Relaxed point defects in AlIn4As5 (I-4)

Each is one defect in a periodic cell, named by the atoms that it adds and removes. Nearby atoms may have rearranged, and its site needn't be the most stable one. Unless it was free, the lattice is the bulk crystal's, which may come from another functional.

One interstitial In atom (Al5As25In21, charge +2, atomic moments summing to 0.6 μB), relaxed in r2SCAN:
51
Lattice="0 9.5085 0 -9.5085 0 0 -4.7543 4.7543 15.0494" pbc="T T T"
In -7.553 3.787 0.012
In -1.954 5.716 0.01
In -3.845 1.941 0.066
In -5.668 7.559 0.067
Al -9.502 9.508 0.079
As -8.617 1.833 1.428
As -0.889 7.675 1.424
As -4.751 9.502 1.546
As -2.934 3.861 1.6
As -6.574 5.637 1.607
In -6.692 0.963 3.01
In -0.968 2.81 3.007
Al -4.75 4.755 3.01
In -8.544 6.691 3.007
In -2.811 8.539 3.014
As -5.646 2.937 4.41
As -3.866 6.574 4.42
As -9.508 4.75 4.472
As -7.672 8.613 4.59
As -1.836 10.396 4.596
Al -9.503 9.514 5.935
In -3.794 1.959 6.004
In -7.559 3.851 5.955
In -1.944 5.661 5.954
In -5.719 7.556 6.01
As -10.241 7.606 7.299
As -8.764 11.42 7.309
As -4.745 9.507 7.529
As -2.956 3.876 7.603
As -6.546 5.63 7.609
In -12.106 8.425 8.837
In -6.9 10.59 8.845
Al -4.749 4.759 9.015
In -8.488 6.649 9.029
In -10.535 12.36 9.034
As -9.508 4.751 10.534
As -3.865 6.59 10.455
In -4.75 9.498 10.518
As -5.64 12.44 10.451
As -7.691 8.629 10.61
As -11.33 10.379 10.618
In -11.404 5.767 12.036
In -7.611 13.248 12.037
Al -9.507 9.508 12.063
In -5.841 7.372 12.226
In -13.193 11.639 12.221
As -10.383 7.707 13.462
As -4.752 9.504 13.541
As -8.635 11.311 13.466
As -6.655 5.495 13.762
As -12.359 13.508 13.751

In in place of one As atom (Al5As24In21, charge -2), loosely relaxed in r2SCAN:
50
Lattice="0 9.5085 0 -9.5085 0 0 -4.7543 4.7543 15.0494" pbc="T T T"
In -7.567 3.794 0.023
In -1.939 5.706 0.018
As -8.595 1.756 1.345
As -0.911 7.744 1.344
As -4.754 9.503 1.496
As -2.96 3.822 1.554
As -6.556 5.67 1.573
In -6.669 1.01 3.016
In -0.939 2.763 2.963
Al -4.749 4.752 2.991
In -8.582 6.731 2.979
In -2.836 8.492 3.018
As -5.563 2.941 4.436
As -3.939 6.567 4.44
In -9.513 4.738 4.511
As -7.701 8.677 4.575
As -1.805 10.334 4.577
In -3.726 1.928 6.006
In -7.511 3.822 6.035
In -1.98 5.711 6.041
In -5.78 7.583 6.008
Al -9.5 9.522 6.029
As -10.431 7.732 7.455
As -4.752 9.512 7.511
As -8.576 11.317 7.455
As -2.983 3.856 7.671
As -6.517 5.663 7.685
In -8.557 6.696 9.001
In -12.33 8.58 9.037
In -6.689 10.442 9.033
In -10.463 12.327 9
Al -4.747 4.759 9.094
As -9.504 4.754 10.519
As -3.844 6.591 10.467
As -5.656 12.433 10.458
As -7.69 8.596 10.635
As -11.317 10.421 10.638
In -11.433 5.711 12.029
In -5.717 7.577 12.047
Al -9.504 9.509 12.031
In -13.307 11.429 12.041
In -7.579 13.297 12.029
As -10.42 7.701 13.427
As -8.6 11.318 13.435
As -6.585 5.654 13.611
As -4.751 9.503 13.554
As -12.428 13.346 13.603
Al -4.749 4.749 14.977
In -8.58 6.687 15.026
In -10.447 12.314 15.04

In in place of one As atom (Al5As24In21, charge -1, atomic moments summing to 0.6 μB), relaxed in r2SCAN:
50
Lattice="0 9.5085 0 -9.5085 0 0 -4.7543 4.7543 15.0494" pbc="T T T"
In -7.562 3.789 0.008
As -8.626 1.811 1.4
As -0.906 7.745 1.351
As -3.006 3.851 1.513
As -6.53 5.67 1.539
As -4.761 9.514 1.505
In -1.065 2.81 2.943
In -8.538 6.704 2.915
In -6.685 1.007 3.024
Al -4.764 4.754 2.99
In -2.823 8.521 3.005
As -5.621 2.966 4.446
As -3.892 6.56 4.422
In -9.488 4.76 4.52
As -7.692 8.633 4.558
As -1.811 10.367 4.586
In -3.773 1.919 6.002
In -5.751 7.578 6.004
Al -9.488 9.511 6
In -7.51 3.865 6.124
In -2.049 5.644 6.105
As -10.406 7.687 7.408
As -8.572 11.3 7.442
As -4.745 9.497 7.511
As -2.988 3.796 7.7
As -6.489 5.689 7.711
In -8.547 6.701 9.018
In -12.318 8.551 9.02
In -6.679 10.438 9.033
In -10.439 12.298 9.018
Al -4.734 4.757 9.117
As -9.498 4.748 10.511
As -3.832 6.589 10.473
As -5.647 12.424 10.456
As -7.688 8.604 10.637
As -11.319 10.396 10.631
In -11.424 5.703 12.029
In -5.711 7.582 12.045
Al -9.503 9.507 12.035
In -13.299 11.432 12.046
In -7.568 13.3 12.02
As -10.416 7.693 13.425
As -8.605 11.332 13.423
As -6.577 5.654 13.608
As -4.747 9.506 13.555
As -12.433 13.364 13.62
Al -4.753 4.777 15.003
In -8.579 6.668 15.009
In -6.693 10.485 15.042
In -10.439 12.337 15.026

As in place of one Al atom (Al9As51In40, charge +2), relaxed in r2SCAN:
100
Lattice="-9.5085 -9.5085 -6.0197 -14.2628 4.7543 -3.0099 9.5085 0 -12.0395" pbc="T T T"
As -0.002 -9.507 -18.057
In -3.834 -7.553 -17.992
In -7.55 -5.724 -18.046
In -11.397 -3.846 -18.028
As -10.417 -1.818 -16.652
As 0.897 -7.677 -16.634
As -4.75 -0.019 -16.554
As -2.948 -5.624 -16.455
As -6.575 -3.858 -16.457
As -12.443 -5.646 -16.434
As -16.092 -3.861 -16.425
In -8.553 -2.814 -15.055
In 0.951 -2.821 -15.05
In -6.718 0.919 -15.116
In -10.45 -6.687 -15.032
In -1.034 -6.685 -15.007
Al -14.265 -4.754 -15.03
Al -4.769 -4.745 -15.04
In -12.33 -0.971 -15.038
In -2.815 -0.977 -15.047
As -5.647 -6.572 -13.64
As 5.616 -2.952 -13.647
As -13.368 -2.946 -13.624
As -3.861 -2.943 -13.633
As -5.658 2.922 -13.624
As -19.031 -4.766 -13.524
As 0.012 -4.766 -13.548
As -9.511 -4.736 -13.537
As -7.69 -0.883 -13.452
As 1.81 -0.899 -13.454
As -11.332 0.89 -13.452
As -1.81 0.871 -13.443
In -7.566 -5.688 -12.058
In -3.821 -7.562 -12.011
In -17.075 -5.704 -12.034
In -11.444 -3.793 -12.026
In -1.937 -3.807 -12.044
In -15.219 -1.934 -12.035
In -5.713 -1.938 -12.045
In 3.772 -1.945 -12.037
Al -9.513 0.007 -12.048
Al 0.008 -0.011 -12.029
In -3.729 1.932 -12.001
In -7.622 3.844 -12.003
As -8.616 -7.682 -10.659
As -10.399 -1.803 -10.625
As -0.896 -1.826 -10.633
As -8.604 1.811 -10.631
As 0.887 1.817 -10.63
As -14.262 0.002 -10.534
As -4.769 0.008 -10.545
As 4.731 -0.007 -10.527
As -12.447 -5.666 -10.433
As -2.934 -5.647 -10.434
As -16.064 -3.863 -10.436
As -6.571 -3.854 -10.441
In -6.693 -8.474 -9.066
In -10.414 -6.635 -9.061
Al -14.253 -4.753 -9.024
Al -4.747 -4.733 -9.043
In -18.034 -2.813 -9.029
In -8.54 -2.792 -9.037
In 0.951 -2.819 -9.033
In -2.817 -0.953 -9.046
In -12.329 -0.948 -9.033
In -6.689 0.961 -9.022
In 2.796 0.967 -9.021
In -10.47 2.826 -9.043
As -15.138 -6.582 -7.623
As -5.619 -6.559 -7.624
As -13.369 -2.931 -7.622
As -3.869 -2.922 -7.625
As -5.648 2.936 -7.609
As -18.988 -4.749 -7.518
As -9.512 -4.724 -7.524
As -11.333 -8.607 -7.442
As -17.199 -0.887 -7.433
As -7.692 -0.883 -7.418
As 1.81 -0.897 -7.435
As -11.322 0.913 -7.429
As -1.816 0.892 -7.439
In -7.551 -5.674 -6.089
In -13.355 1.89 -6.056
In -11.456 -3.775 -6.022
In -1.949 -3.805 -6.047
In -15.23 -1.95 -6.029
In -5.712 -1.936 -6.016
Al -19.028 -0.019 -6.038
Al -9.516 0.006 -6.018
Al -0.004 0.001 -6.038
In -3.79 1.927 -6.025
As -10.401 -1.812 -4.608
As -0.9 -1.821 -4.634
As -8.631 1.829 -4.61
As -4.755 0.008 -4.497
As -6.583 -3.873 -4.423
As -12.437 3.858 -4.433
In -2.828 -1.028 -3.046
In -6.707 0.958 -3.008
In -10.433 2.8 -2.942

As in place of one In atom (Al10As51In39, charge +2), relaxed in r2SCAN:
100
Lattice="-9.5085 -9.5085 -6.0197 -14.2628 4.7543 -3.0099 9.5085 0 -12.0395" pbc="T T T"
As -9.505 -4.782 -19.563
In -3.824 -7.586 -18.06
In -7.567 -5.731 -18.051
In -11.392 -3.781 -18.057
As 0.942 -7.597 -16.706
As -10.407 -1.815 -16.622
As -2.961 -5.668 -16.458
As -12.466 -5.626 -16.497
As -16.064 -3.852 -16.484
As -6.572 -3.866 -16.464
In -10.472 -6.678 -15.083
Al -14.259 -4.74 -15.054
In -6.713 0.988 -15.083
In -0.976 -6.633 -15.034
Al -4.769 -4.751 -15.044
In -8.529 -2.805 -15.038
In 0.885 -2.845 -15.038
In -12.326 -0.959 -15.014
In -2.84 -0.955 -15.038
As -5.651 -6.58 -13.652
As 5.59 -2.957 -13.692
As -5.637 2.987 -13.659
As -9.516 -4.747 -13.56
As -13.379 -2.939 -13.623
As -3.868 -2.944 -13.633
As -0.019 -4.755 -13.484
As -19.012 -4.714 -13.518
As -7.691 -0.86 -13.452
As 1.819 -0.929 -13.47
As -1.819 0.888 -13.455
As -11.319 0.885 -13.422
In -3.795 -7.56 -12.057
In -7.576 -5.71 -12.075
In -5.71 -1.907 -12.053
Al -0.006 -0.024 -12.058
In -3.802 1.939 -12.061
In -7.58 3.8 -12.054
In -17.08 -5.71 -12.034
In -11.447 -3.805 -12.043
In -1.985 -3.794 -11.992
In 3.785 -1.959 -12.032
In -15.228 -1.93 -12.026
Al -9.5 -0.002 -12.011
As -8.621 -7.685 -10.659
As -10.394 -1.846 -10.602
As -0.891 -1.823 -10.62
As -8.62 1.838 -10.613
As 0.888 1.794 -10.645
As -6.576 -3.854 -10.474
As -14.254 -0.006 -10.528
As -4.757 0.019 -10.535
As 4.74 -0.011 -10.539
As -2.986 -5.673 -10.391
As -12.435 -5.645 -10.411
As -16.098 -3.848 -10.433
In -6.749 -8.571 -9.045
In -10.459 -6.748 -9.031
Al -14.274 -4.755 -9.019
Al -4.798 -4.694 -9.02
In -18.06 -2.827 -8.974
In -8.492 -2.799 -9.027
In 0.96 -2.82 -9.019
In -12.318 -0.955 -9.026
In -2.812 -0.935 -9.046
In -6.686 0.989 -9.035
In 2.805 0.951 -9.038
In -10.475 2.845 -9.011
As -15.165 -6.58 -7.623
As -13.321 -2.962 -7.616
As -3.842 -2.928 -7.622
As -5.639 2.956 -7.609
As -5.757 -6.538 -7.541
As -11.358 -8.629 -7.437
As -9.406 -4.808 -7.444
As -17.166 -0.898 -7.434
As -7.703 -0.866 -7.435
As 1.814 -0.892 -7.429
As -11.324 0.901 -7.435
As -1.821 0.915 -7.445
Al -9.503 -9.489 -6.094
In -5.72 -1.926 -6.082
As -7.584 -5.717 -6.027
In -11.439 -3.805 -5.955
In -1.919 -3.793 -6.026
In -15.187 -1.956 -6.009
Al -19.012 -0.077 -6.047
Al -9.519 0.017 -6.022
Al -0.012 0 -6.044
In -13.312 1.925 -6.036
In -3.794 1.928 -6.009
As -10.417 -1.797 -4.607
As -0.893 -1.812 -4.619
As -8.614 1.816 -4.611
As -6.633 -3.946 -4.51
As -14.271 0.007 -4.514
As -4.78 -0.026 -4.512
As -12.44 3.839 -4.428
In -2.828 -0.982 -3.034
In -6.708 0.95 -3.01
In -10.465 2.796 -3.013

One As vacancy (Al10As49In40, charge +3), relaxed in r2SCAN:
99
Lattice="-9.5085 -9.5085 -6.0197 -14.2628 4.7543 -3.0099 9.5085 0 -12.0395" pbc="T T T"
As -9.507 -4.759 -19.559
In -3.811 -7.601 -18.094
In -7.587 -5.725 -18.049
In -11.447 -3.862 -18.049
As 0.945 -7.724 -16.694
As -10.395 -1.837 -16.686
As -12.443 -5.684 -16.455
As -2.972 -5.609 -16.491
As -6.57 -3.871 -16.461
As -16.098 -3.876 -16.421
In -1.178 -7.086 -15.372
In 1.166 -2.426 -15.377
Al -14.241 -4.789 -15.066
In -10.462 -6.71 -15.039
Al -4.791 -4.785 -15.028
Al 4.779 -4.728 -15.029
In -8.525 -2.844 -15.034
In -2.822 -0.902 -15.046
In -6.675 0.949 -15.041
In -11.934 -1.172 -14.722
As -3.867 -2.929 -13.684
As -5.686 -6.585 -13.64
As -13.414 -2.968 -13.605
As 5.68 -2.933 -13.638
As -5.649 2.936 -13.64
As -19.017 -4.768 -13.533
As -9.521 -4.76 -13.543
As -7.697 -0.899 -13.458
As -1.819 0.921 -13.458
As 1.833 -0.887 -13.409
As -11.293 0.955 -13.402
In -3.863 -7.591 -12.051
Al -0.031 0.023 -12.062
In -7.587 3.756 -12.055
In -17.075 -5.724 -12.047
In -7.594 -5.712 -12.029
In -11.433 -3.831 -12.004
In -15.221 -1.934 -11.958
In -5.741 -1.929 -12.03
In 3.858 -1.933 -12.05
Al -9.474 -0.006 -12.007
In -3.813 1.925 -12.044
In -2.33 -3.598 -11.72
As -8.616 -7.702 -10.635
As -10.404 -1.822 -10.632
As -0.847 -1.806 -10.605
As -8.608 1.815 -10.606
As 0.884 1.798 -10.631
As -14.269 -0.01 -10.478
As -4.748 -0.011 -10.535
As 4.752 0.008 -10.522
As -12.464 -5.668 -10.433
As -2.965 -5.724 -10.396
As -16.095 -3.881 -10.428
As -6.566 -3.867 -10.446
In -10.471 -6.715 -9.052
In -8.537 -2.803 -9.051
In -6.702 -8.562 -9.044
Al -14.271 -4.759 -9.032
Al -4.789 -4.764 -9.005
In -18.061 -2.824 -9.015
In -12.31 -0.975 -9.016
In -2.832 -0.941 -9.001
In 2.794 0.942 -9.037
In -6.676 0.956 -9.03
In -10.47 2.819 -9.024
In 0.951 -2.842 -8.948
As -15.167 -6.566 -7.608
As -5.647 -6.597 -7.616
As -9.511 -4.755 -7.575
As -3.85 -2.958 -7.621
As -13.391 -2.942 -7.622
As -5.644 2.936 -7.621
As -11.321 -8.618 -7.435
As -17.213 -0.904 -7.414
As -7.687 -0.895 -7.44
As 1.819 -0.895 -7.421
As -11.329 0.894 -7.44
As -1.812 0.888 -7.418
In -7.596 -5.712 -6.093
In -11.437 -3.806 -6.101
In -5.692 -1.917 -6.055
Al -9.503 0.03 -6.061
In -1.952 -3.793 -5.983
In -15.23 -1.938 -6.01
Al 0.001 -0.009 -6.015
In -13.303 1.926 -6.023
In -3.803 1.928 -6.025
As -10.464 -1.794 -4.665
As -0.887 -1.821 -4.602
As -8.611 1.81 -4.616
As -6.548 -3.907 -4.454
As -14.266 -0.005 -4.517
As -4.754 -0.009 -4.513
As -12.44 3.846 -4.435
Al -14.265 4.715 -3.051
In -2.805 -0.952 -3.025
In -6.678 0.984 -3.029
In -10.457 2.83 -3.029
